Relaxed structures: P63/mcm Y5Si3(0001) on Fm-3m Au(110)

2 cells of Y5Si3(0001) on 10 of Au(110), with [11-20] along [001]; the film is strained by −0.5% and −2.5% in the plane and +0.9% along its normal. The learned potential PET-MAD placed the film on the substrate, for up to three pairs of terminations. DFT then relaxed up to 6 Å on each side of the interface, with the rest of the substrate held and the rest of the film rigid, and the same atoms of each slab alone.

The interface (80 Au, 24 Si and 40 Y atoms), relaxed in r2SCAN+rVV10:
144
Lattice="0 8.2232 0 -14.5368 0 0 0 0 35.84" pbc="T T F"
Au -13.077 2.052 6.624
Au -10.17 2.052 6.624
Au -7.262 2.052 6.624
Au -4.355 2.052 6.624
Au -1.448 2.052 6.624
Au -13.077 6.164 6.624
Au -10.17 6.164 6.624
Au -7.262 6.164 6.624
Au -4.355 6.164 6.624
Au -1.448 6.164 6.624
Au -14.532 4.108 7.883
Au -11.625 4.108 7.883
Au -8.718 4.108 7.883
Au -5.81 4.108 7.883
Au -2.903 4.108 7.883
Au -14.532 8.22 7.883
Au -11.625 8.22 7.883
Au -8.718 8.22 7.883
Au -5.81 8.22 7.883
Au -2.903 8.22 7.883
Au -13.079 2.054 9.467
Au -10.172 2.054 9.467
Au -7.264 2.054 9.467
Au -4.357 2.054 9.467
Au -1.45 2.054 9.467
Au -13.079 6.166 9.467
Au -10.172 6.166 9.467
Au -7.264 6.166 9.467
Au -4.357 6.166 9.467
Au -1.45 6.166 9.467
Au -14.535 0.001 10.881
Au -11.628 0.001 10.881
Au -8.721 0.001 10.881
Au -5.813 0.001 10.881
Au -2.906 0.001 10.881
Au -14.535 4.112 10.881
Au -11.628 4.112 10.881
Au -8.721 4.112 10.881
Au -5.813 4.112 10.881
Au -2.906 4.112 10.881
Au -7.251 2.022 12.325
Au -4.328 2.059 12.333
Au -7.281 6.148 12.322
Au -10.219 6.161 12.35
Au -13.106 2.099 12.38
Au -10.209 2.056 12.354
Au -1.463 2.099 12.37
Au -13.098 6.174 12.386
Au -4.309 6.176 12.375
Au -1.42 6.223 12.417
Au -8.689 4.042 13.72
Au -5.728 4.093 13.745
Au -5.845 8.117 13.73
Au -11.679 0.021 13.826
Au -2.867 0.006 13.818
Au -14.504 0.074 13.832
Au -11.655 4.118 13.836
Au -8.791 8.179 13.777
Au -0.104 4.215 13.863
Au -2.894 4.273 13.89
Au -7.405 1.917 15.16
Au -4.605 1.889 15.155
Au -9.986 6.038 15.204
Au -7.101 5.981 15.169
Au -10.305 2.07 15.27
Au -1.671 2.143 15.302
Au -13.276 2.266 15.33
Au -13.068 6.072 15.297
Au -4.229 6.383 15.421
Au -1.328 7.57 16.136
Au -8.666 3.897 16.68
Au -3.63 3.912 16.677
Au -11.228 7.99 16.691
Au -6.104 8.11 16.769
Y -0.681 4.563 16.877
Au -6.112 2.739 17.572
Au -8.178 6.41 17.62
Y -3.449 0.975 17.656
Au -0.225 1.666 17.693
Au -11.919 2.278 17.671
Y -8.798 1.114 17.776
Y -11.193 5.164 17.79
Au -13.68 7.06 17.76
Au -2.958 6.266 17.917
Y -4.394 4.214 19.549
Si -1.812 2.648 19.58
Y -8.034 4.204 19.655
Y -6.248 7.339 19.726
Y -11.76 0.06 19.767
Si -10.592 2.764 19.751
Si -9.201 6.895 19.828
Si -6.259 1.964 19.939
Y -0.842 8.118 19.936
Y -13.5 3.037 20.004
Si -13.46 5.93 19.974
Si -3.462 6.926 20.172
Y -1.466 5.017 21.214
Y -8.74 1.146 21.3
Y -3.743 1.291 21.294
Y -10.993 5.174 21.327
Si -6.24 0.299 22.848
Y -6.236 3.236 22.904
Si -13.502 4.332 22.922
Y -7.996 6.237 22.907
Y -4.472 6.234 22.878
Y -13.52 7.284 22.92
Si -10.63 7.679 22.934
Si -1.858 7.652 22.89
Y -11.732 2.082 23.019
Y -0.733 2.055 23.045
Si -9.098 3.583 22.971
Si -3.344 3.592 23.022
Y -8.661 1.092 24.556
Y -3.804 1.094 24.557
Y -11.072 5.206 24.557
Y -1.393 5.204 24.556
Y -11.714 0.082 26.137
Y -0.755 0.078 26.137
Y -13.501 3.11 26.143
Y -8.024 4.189 26.137
Y -4.445 4.193 26.137
Y -6.233 7.221 26.143
Si -6.231 1.967 26.153
Si -10.644 2.714 26.158
Si -1.82 2.716 26.16
Si -13.499 6.079 26.153
Si -9.088 6.828 26.16
Si -3.375 6.826 26.158
Y -8.669 1.086 27.831
Y -3.801 1.093 27.83
Y -11.07 5.204 27.83
Y -1.4 5.198 27.831
Si -6.235 0.082 29.101
Si -8.972 3.648 29.122
Si -3.501 3.65 29.13
Si -13.503 4.194 29.101
Si -10.769 7.761 29.13
Si -1.703 7.76 29.122
Y -11.554 2.201 29.242
Y -0.913 2.198 29.236
Y -6.236 3.021 29.202
Y -8.181 6.309 29.236
Y -4.286 6.313 29.242
Y -13.505 7.132 29.202

The strained slab of P63/mcm Y5Si3(0001) alone (24 Si and 40 Y atoms), relaxed in r2SCAN+rVV10:
64
Lattice="0 8.2232 0 -14.5368 0 0 0 0 25.6" pbc="T T F"
Y -8.652 1.098 7.206
Y -3.819 1.1 7.206
Y -11.088 5.212 7.206
Y -1.383 5.21 7.206
Si -6.235 1.919 8.643
Si -13.504 6.03 8.643
Si -10.607 2.739 8.656
Si -1.864 2.739 8.659
Si -9.132 6.851 8.659
Si -3.338 6.851 8.656
Y -11.677 0.065 9.036
Y -0.794 0.064 9.034
Y -13.504 3.137 9.033
Y -8.062 4.176 9.034
Y -4.408 4.176 9.036
Y -6.235 7.249 9.033
Y -8.654 1.096 10.398
Y -3.816 1.094 10.399
Y -11.084 5.205 10.399
Y -1.386 5.208 10.398
Si -6.235 0.24 12.011
Si -9.096 3.587 12.014
Si -3.374 3.587 12.012
Si -13.504 4.352 12.011
Si -10.643 7.698 12.012
Si -1.827 7.698 12.014
Y -11.725 2.112 12.112
Y -0.746 2.111 12.111
Y -6.235 3.212 12.11
Y -8.014 6.223 12.111
Y -4.456 6.223 12.112
Y -13.504 7.324 12.11
Y -8.664 1.096 13.66
Y -3.807 1.098 13.661
Y -11.075 5.21 13.661
Y -1.395 5.208 13.66
Y -11.716 0.086 15.241
Y -0.758 0.082 15.241
Y -13.504 3.114 15.247
Y -8.026 4.194 15.241
Y -4.448 4.197 15.241
Y -6.236 7.226 15.247
Si -6.234 1.971 15.257
Si -10.646 2.719 15.262
Si -1.823 2.72 15.263
Si -13.502 6.083 15.257
Si -9.091 6.832 15.263
Si -3.378 6.83 15.262
Y -8.671 1.09 16.934
Y -3.804 1.097 16.934
Y -11.072 5.208 16.934
Y -1.403 5.202 16.934
Si -6.238 0.086 18.204
Si -8.974 3.652 18.226
Si -3.503 3.654 18.233
Si -13.506 4.198 18.204
Si -10.772 7.766 18.233
Si -1.706 7.764 18.226
Y -11.557 2.205 18.346
Y -0.915 2.202 18.339
Y -6.239 3.025 18.305
Y -8.184 6.313 18.339
Y -4.289 6.317 18.346
Y -13.507 7.137 18.305

The interface (80 Au, 24 Si and 40 Y atoms), relaxed in r2SCAN+rVV10:
144
Lattice="0 8.2232 0 -14.5368 0 0 0 0 38.4" pbc="T T F"
Au -13.077 2.052 7.411
Au -10.17 2.052 7.411
Au -7.262 2.052 7.411
Au -4.355 2.052 7.411
Au -1.448 2.052 7.411
Au -13.077 6.164 7.411
Au -10.17 6.164 7.411
Au -7.262 6.164 7.411
Au -4.355 6.164 7.411
Au -1.448 6.164 7.411
Au -14.532 4.108 8.67
Au -11.625 4.108 8.67
Au -8.718 4.108 8.67
Au -5.81 4.108 8.67
Au -2.903 4.108 8.67
Au -14.532 8.22 8.67
Au -11.625 8.22 8.67
Au -8.718 8.22 8.67
Au -5.81 8.22 8.67
Au -2.903 8.22 8.67
Au -13.079 2.054 10.254
Au -10.172 2.054 10.254
Au -7.264 2.054 10.254
Au -4.357 2.054 10.254
Au -1.45 2.054 10.254
Au -13.079 6.166 10.254
Au -10.172 6.166 10.254
Au -7.264 6.166 10.254
Au -4.357 6.166 10.254
Au -1.45 6.166 10.254
Au -14.535 0.001 11.668
Au -11.628 0.001 11.668
Au -8.721 0.001 11.668
Au -5.813 0.001 11.668
Au -2.906 0.001 11.668
Au -14.535 4.112 11.668
Au -11.628 4.112 11.668
Au -8.721 4.112 11.668
Au -5.813 4.112 11.668
Au -2.906 4.112 11.668
Au -7.244 2.076 13.013
Au -13.13 2.131 13.084
Au -7.295 6.122 13.147
Au -4.292 6.152 13.12
Au -1.44 6.209 13.096
Au -4.377 1.99 13.173
Au -1.423 1.952 13.216
Au -10.208 2.056 13.175
Au -13.05 6.187 13.155
Au -10.185 6.182 13.189
Au -8.59 0.071 14.548
Au -11.839 0.164 14.535
Au -2.872 3.952 14.474
Au -0.008 4.199 14.542
Au -5.76 8.052 14.526
Au -8.683 4.001 14.559
Au -5.685 4.26 14.637
Au -2.923 0.026 14.727
Au -11.529 4.148 14.723
Au -0.097 8.124 14.774
Au -6.893 2.026 15.73
Au -13.273 2.2 15.889
Au -1.719 5.933 15.926
Au -10.312 6.722 15.969
Au -7.417 6.007 16.147
Au -10.137 1.846 16.174
Au -4.144 2.2 16.165
Au -13.051 6.138 16.165
Au -4.401 6.26 16.239
Au -1.299 1.597 16.707
Au -9.493 4.472 17.187
Au -0.071 4.197 17.524
Au -6.25 8.136 17.532
Au -5.555 4.174 17.602
Au -3.423 0.104 17.829
Au -12.608 0.392 17.754
Au -11.906 3.295 17.994
Au -9.196 8.137 18.017
Y -0.593 7.176 18.117
Y -7.863 2.462 18.276
Au -2.898 3.037 18.548
Au -11.29 6.34 18.654
Y -7.501 5.968 19.27
Y -3.852 5.885 19.415
Y -0.1 1.856 19.686
Si -10.016 4.324 19.689
Si -1.258 4.573 19.686
Y -10.984 1.552 20.036
Si -2.602 0.34 20.148
Y -5.445 0.813 20.141
Si -5.723 3.728 20.072
Si -12.957 7.66 20.187
Si -8.341 0.386 20.337
Y -12.984 4.691 20.267
Y -10.31 6.701 21.448
Y -3.083 2.97 21.459
Y -8.164 3.056 21.494
Y -0.895 6.775 21.495
Y -12.868 0.756 23.002
Si -9.983 1.118 23.04
Y -5.611 4.953 22.963
Si -1.218 1.144 23.064
Si -5.589 1.988 23.062
Si -12.878 6.017 23.081
Y -7.371 7.924 23.088
Y -3.805 7.938 23.101
Y -11.106 3.741 23.267
Y -0.113 3.76 23.266
Si -8.497 5.288 23.313
Si -2.738 5.262 23.26
Y -8.037 2.79 24.741
Y -3.179 2.792 24.742
Y -10.448 6.903 24.742
Y -0.768 6.901 24.741
Y -5.608 0.678 26.314
Y -11.107 1.784 26.303
Y -0.117 1.786 26.305
Y -12.876 4.79 26.314
Y -7.385 5.898 26.305
Y -3.839 5.895 26.303
Si -8.45 0.327 26.37
Si -2.736 0.274 26.358
Si -5.636 3.661 26.365
Si -10.004 4.385 26.358
Si -1.182 4.439 26.37
Si -12.905 7.773 26.365
Y -3.178 2.788 27.845
Y -10.446 6.899 27.845
Y -8.048 2.794 28.072
Y -0.779 6.906 28.072
Y -12.949 0.753 29.351
Y -11.046 3.761 29.377
Y -0.128 3.874 29.38
Y -5.68 4.865 29.351
Y -3.778 7.872 29.377
Y -7.396 7.986 29.38
Si -10.081 1.058 29.51
Si -1.28 1.271 29.53
Si -5.481 1.932 29.502
Si -2.813 5.169 29.51
Si -8.548 5.383 29.53
Si -12.749 6.044 29.502
Y -3.201 2.791 30.999
Y -10.469 6.902 30.999

The strained slab of P63/mcm Y5Si3(0001) alone (24 Si and 40 Y atoms), relaxed in r2SCAN+rVV10:
64
Lattice="0 8.2232 0 -14.5368 0 0 0 0 25.6" pbc="T T F"
Y -7.989 2.81 6.497
Y -0.721 6.919 6.497
Si -2.665 0.214 7.949
Si -8.377 0.415 7.968
Si -5.717 3.679 8.011
Si -9.933 4.325 7.951
Si -1.108 4.527 7.973
Si -12.985 7.79 8.009
Y -5.512 0.759 8.183
Y -11.044 1.703 8.161
Y -0.19 1.821 8.182
Y -12.78 4.872 8.184
Y -3.776 5.814 8.163
Y -7.458 5.933 8.185
Y -3.154 2.803 9.472
Y -10.422 6.917 9.472
Y -8.03 2.799 9.671
Y -0.761 6.914 9.671
Y -12.865 0.805 11.221
Si -10.01 1.16 11.172
Si -1.197 1.204 11.179
Si -5.569 1.954 11.166
Y -11.078 3.817 11.236
Y -0.1 3.824 11.24
Y -5.597 4.916 11.22
Si -8.465 5.315 11.178
Si -2.742 5.272 11.172
Si -12.838 6.066 11.166
Y -7.368 7.935 11.242
Y -3.81 7.928 11.237
Y -8.022 2.806 12.803
Y -3.165 2.808 12.803
Y -10.433 6.92 12.803
Y -0.753 6.918 12.803
Si -8.436 0.344 14.431
Si -2.721 0.29 14.42
Y -5.593 0.695 14.376
Y -11.092 1.8 14.364
Y -0.102 1.802 14.366
Si -5.622 3.678 14.427
Si -9.99 4.402 14.42
Si -1.167 4.455 14.431
Y -12.861 4.807 14.376
Y -7.371 5.914 14.366
Y -3.824 5.912 14.364
Si -12.89 7.79 14.427
Y -3.163 2.804 15.907
Y -10.431 6.916 15.907
Y -8.033 2.811 16.134
Y -0.764 6.922 16.134
Y -12.934 0.769 17.412
Y -11.031 3.777 17.438
Y -0.113 3.891 17.442
Y -5.665 4.881 17.412
Y -3.763 7.889 17.438
Y -7.382 8.002 17.442
Si -10.066 1.074 17.571
Si -1.265 1.287 17.591
Si -5.466 1.948 17.564
Si -2.798 5.186 17.571
Si -8.533 5.399 17.591
Si -12.735 6.06 17.564
Y -3.186 2.807 19.06
Y -10.454 6.919 19.06

The interface (80 Au, 24 Si and 40 Y atoms), relaxed in r2SCAN+rVV10:
144
Lattice="0 8.2232 0 -14.5368 0 0 0 0 38.4" pbc="T T F"
Au -13.077 2.052 7.544
Au -10.17 2.052 7.544
Au -7.262 2.052 7.544
Au -4.355 2.052 7.544
Au -1.448 2.052 7.544
Au -13.077 6.164 7.544
Au -10.17 6.164 7.544
Au -7.262 6.164 7.544
Au -4.355 6.164 7.544
Au -1.448 6.164 7.544
Au -14.532 4.108 8.803
Au -11.625 4.108 8.803
Au -8.718 4.108 8.803
Au -5.81 4.108 8.803
Au -2.903 4.108 8.803
Au -14.532 8.22 8.803
Au -11.625 8.22 8.803
Au -8.718 8.22 8.803
Au -5.81 8.22 8.803
Au -2.903 8.22 8.803
Au -13.079 2.054 10.387
Au -10.172 2.054 10.387
Au -7.264 2.054 10.387
Au -4.357 2.054 10.387
Au -1.45 2.054 10.387
Au -13.079 6.166 10.387
Au -10.172 6.166 10.387
Au -7.264 6.166 10.387
Au -4.357 6.166 10.387
Au -1.45 6.166 10.387
Au -14.535 0.001 11.801
Au -11.628 0.001 11.801
Au -8.721 0.001 11.801
Au -5.813 0.001 11.801
Au -2.906 0.001 11.801
Au -14.535 4.112 11.801
Au -11.628 4.112 11.801
Au -8.721 4.112 11.801
Au -5.813 4.112 11.801
Au -2.906 4.112 11.801
Au -13.079 2.086 13.242
Au -4.367 2.085 13.241
Au -10.175 2.036 13.257
Au -7.271 2.036 13.26
Au -1.456 2.106 13.281
Au -13.092 6.133 13.254
Au -4.355 6.134 13.254
Au -10.189 6.171 13.267
Au -7.26 6.17 13.266
Au -1.456 6.195 13.322
Au -8.726 4.116 14.645
Au -2.882 0.035 14.676
Au -0.035 0.038 14.672
Au -11.695 8.147 14.691
Au -5.759 8.147 14.691
Au -8.726 8.18 14.722
Au -11.616 4.127 14.757
Au -5.839 4.126 14.755
Au -2.883 4.197 14.769
Au -0.035 4.194 14.77
Au -10.352 1.859 16.112
Au -7.103 1.854 16.118
Au -13.1 2.111 16.084
Au -4.357 2.113 16.08
Au -1.462 2.243 16.208
Au -13.188 6.211 16.164
Au -10.14 6.152 16.243
Au -7.318 6.151 16.244
Au -4.278 6.207 16.168
Au -1.466 5.987 16.635
Au -8.728 3.621 17.406
Au -2.917 0.076 17.512
Au -0.022 0.075 17.507
Au -11.772 4.319 17.646
Au -5.693 4.31 17.647
Au -8.734 0.096 17.656
Au -11.505 7.455 18.251
Au -5.964 7.456 18.254
Au -14.231 2.913 18.44
Au -3.23 2.915 18.438
Y -10.659 2.042 19.087
Y -6.814 2.038 19.096
Y -14.013 5.891 19.137
Y -3.459 5.89 19.141
Y -8.741 5.697 19.233
Si -13.217 0.539 19.589
Si -4.253 0.534 19.601
Si -1.465 3.915 19.895
Y -1.467 0.872 19.999
Si -11.363 4.686 20.072
Si -6.116 4.686 20.069
Si -8.74 0.238 20.174
Y -13.424 2.98 21.228
Y -4.05 2.984 21.224
Y -11.254 7.345 21.217
Y -6.228 7.339 21.217
Y -1.47 5.165 22.632
Si -1.47 2.195 22.846
Y -10.517 4.119 22.802
Y -6.961 4.118 22.803
Y -8.74 1.038 22.929
Si -13.116 5.519 22.9
Si -4.363 5.519 22.902
Si -8.74 6.358 22.929
Y -14.229 8.15 22.972
Y -3.25 8.15 22.962
Si -11.62 1.44 23.068
Si -5.858 1.44 23.061
Y -13.579 3.057 24.515
Y -3.9 3.055 24.515
Y -11.168 7.166 24.515
Y -6.311 7.168 24.515
Y -1.472 0.94 26.082
Y -10.514 2.051 26.073
Y -6.967 2.054 26.082
Si -1.469 3.924 26.146
Y -8.74 5.052 26.082
Y -14.235 6.165 26.082
Y -3.246 6.163 26.073
Si -8.737 8.035 26.146
Si -13.146 0.568 26.151
Si -4.332 0.569 26.159
Si -11.601 4.681 26.159
Si -5.878 4.679 26.151
Y -13.586 3.056 27.736
Y -3.89 3.061 27.736
Y -11.159 7.172 27.736
Y -6.318 7.167 27.736
Y -8.742 1.064 29.161
Y -10.511 4.062 29.183
Y -6.966 4.069 29.189
Y -1.474 5.176 29.161
Y -14.235 8.18 29.189
Y -3.243 8.173 29.183
Si -11.677 1.394 29.414
Si -5.805 1.396 29.388
Si -13.073 5.507 29.388
Si -4.409 5.505 29.414
Si -1.47 2.281 29.452
Si -8.739 6.393 29.452
Y -3.921 3.049 30.922
Y -13.566 3.067 30.921
Y -11.189 7.161 30.922
Y -6.298 7.178 30.921

The strained slab of P63/mcm Y5Si3(0001) alone (24 Si and 40 Y atoms), relaxed in r2SCAN+rVV10:
64
Lattice="0 8.2232 0 -14.5368 0 0 0 0 25.6" pbc="T T F"
Y -1.477 1.15 7.239
Y -10.684 1.987 7.2
Y -6.807 1.987 7.202
Y -8.746 5.262 7.239
Y -14.076 6.098 7.202
Y -3.416 6.099 7.2
Si -13.265 0.539 7.325
Si -4.227 0.539 7.326
Si -1.477 4.08 7.344
Si -11.495 4.651 7.326
Si -5.996 4.651 7.325
Si -8.746 8.192 7.344
Y -13.581 3.092 8.61
Y -3.91 3.094 8.61
Y -11.179 7.205 8.61
Y -6.313 7.204 8.61
Y -8.745 1.087 10.288
Si -11.628 1.458 10.329
Si -5.863 1.458 10.327
Si -1.477 2.243 10.338
Y -10.525 4.099 10.301
Y -6.967 4.098 10.304
Y -1.477 5.199 10.288
Si -13.131 5.569 10.327
Si -4.36 5.569 10.329
Si -8.745 6.354 10.338
Y -14.235 8.21 10.304
Y -3.256 8.21 10.301
Y -13.586 3.09 11.938
Y -3.906 3.089 11.937
Y -11.175 7.2 11.937
Y -6.318 7.202 11.938
Y -1.478 0.974 13.504
Y -10.521 2.085 13.496
Y -6.974 2.087 13.504
Y -8.747 5.085 13.504
Y -14.242 6.199 13.504
Y -3.252 6.196 13.496
Si -13.153 0.602 13.573
Si -4.339 0.603 13.581
Si -1.475 3.958 13.568
Si -11.607 4.715 13.581
Si -5.884 4.713 13.573
Si -8.744 8.069 13.568
Y -13.592 3.09 15.159
Y -3.897 3.095 15.158
Y -11.165 7.206 15.158
Y -6.324 7.201 15.159
Y -8.749 1.098 16.584
Y -10.518 4.096 16.605
Y -6.973 4.103 16.612
Y -1.48 5.21 16.584
Y -14.241 8.214 16.612
Y -3.249 8.207 16.605
Si -11.684 1.428 16.836
Si -5.811 1.43 16.811
Si -13.08 5.541 16.811
Si -4.415 5.539 16.836
Si -1.477 2.315 16.874
Si -8.745 6.427 16.874
Y -13.572 3.101 18.343
Y -3.928 3.083 18.345
Y -11.196 7.195 18.345
Y -6.304 7.212 18.343
